Relaxed structures: YOI on PtTe2

In the stack, the two sheets are strained by up to about 3% to share a cell.

The stack (I22O22Pt12Te24Y22), relaxed in r2SCAN+rVV10:
102
Lattice="12.1409 0 0 -3.8361 13.6785 0 0 0 26.6574" pbc="T T F"
Te 2.029 1.126 7.018
Te 6.079 1.124 7.018
Te 10.127 1.127 7.018
Te 0.063 4.545 7.021
Te 4.108 4.544 7.021
Te 8.157 4.542 7.02
Te -1.91 7.958 7.018
Te 2.136 7.962 7.021
Te 6.182 7.962 7.019
Te 0.165 11.38 7.016
Te 4.211 11.383 7.018
Te 8.256 11.384 7.017
Pt -0.001 0.001 8.404
Pt 4.047 -0.001 8.398
Pt 8.096 0.002 8.402
Pt 2.077 3.42 8.409
Pt 6.125 3.419 8.405
Pt 10.173 3.421 8.407
Pt 0.106 6.84 8.409
Pt 4.152 6.839 8.409
Pt 8.199 6.837 8.405
Pt -1.868 10.256 8.398
Pt 2.181 10.26 8.404
Pt 6.226 10.259 8.403
Te 0.05 2.295 9.798
Te 4.096 2.289 9.788
Te 8.148 2.299 9.787
Te 2.123 5.717 9.803
Te 6.166 5.714 9.795
Te 10.215 5.721 9.796
Te 0.144 9.143 9.786
Te 4.195 9.136 9.797
Te 8.236 9.132 9.785
Te -1.822 12.547 9.777
Te 2.23 12.561 9.777
Te 6.275 12.554 9.792
I 10.618 0.793 13.646
I -0.359 4.521 13.647
I 8.124 5.767 13.646
I 4.463 7.008 13.646
I 5.626 10.738 13.646
I 6.95 2.032 13.657
I 3.295 3.287 13.657
I 0.808 8.244 13.661
I 9.296 9.502 13.66
I 1.959 11.974 13.671
I -1.694 13.238 13.67
Y 4.55 0.793 15.563
Y 0.891 2.036 15.561
Y 9.373 3.279 15.561
Y 5.711 4.523 15.561
Y 2.052 5.766 15.56
Y -1.607 7.009 15.561
Y 6.872 8.252 15.56
Y 3.213 9.495 15.562
Y -0.446 10.739 15.564
Y 8.034 11.983 15.562
Y 4.375 13.226 15.562
O 0.308 0.17 16.656
O 6.38 0.17 16.669
O 2.72 1.414 16.671
O 8.791 1.413 16.655
O 5.131 2.658 16.657
O 11.201 2.657 16.669
O 1.471 3.901 16.657
O 7.542 3.901 16.667
O 3.883 5.145 16.669
O 9.953 5.145 16.656
O 0.223 6.387 16.669
O 6.294 6.387 16.656
O 2.633 7.631 16.657
O 8.703 7.631 16.668
O -1.027 8.874 16.658
O 5.044 8.874 16.668
O 1.384 10.116 16.671
O 7.453 10.117 16.655
O -2.277 11.361 16.67
O 3.795 11.36 16.657
O 0.133 12.605 16.659
O 6.203 12.605 16.668
Y 10.621 0.792 17.765
Y 6.961 2.035 17.764
Y 3.301 3.279 17.765
Y -0.358 4.523 17.765
Y 8.122 5.766 17.765
Y 4.462 7.009 17.765
Y 0.803 8.252 17.765
Y 9.284 9.496 17.764
Y 5.624 10.739 17.765
Y 1.964 11.983 17.764
Y -1.696 13.227 17.765
I 4.551 0.792 19.671
I 0.89 2.035 19.671
I 9.372 3.279 19.671
I 5.712 4.522 19.671
I 2.052 5.766 19.671
I -1.608 7.009 19.671
I 6.873 8.253 19.671
I 3.213 9.496 19.671
I -0.447 10.74 19.671
I 8.034 11.983 19.671
I 4.374 13.227 19.671
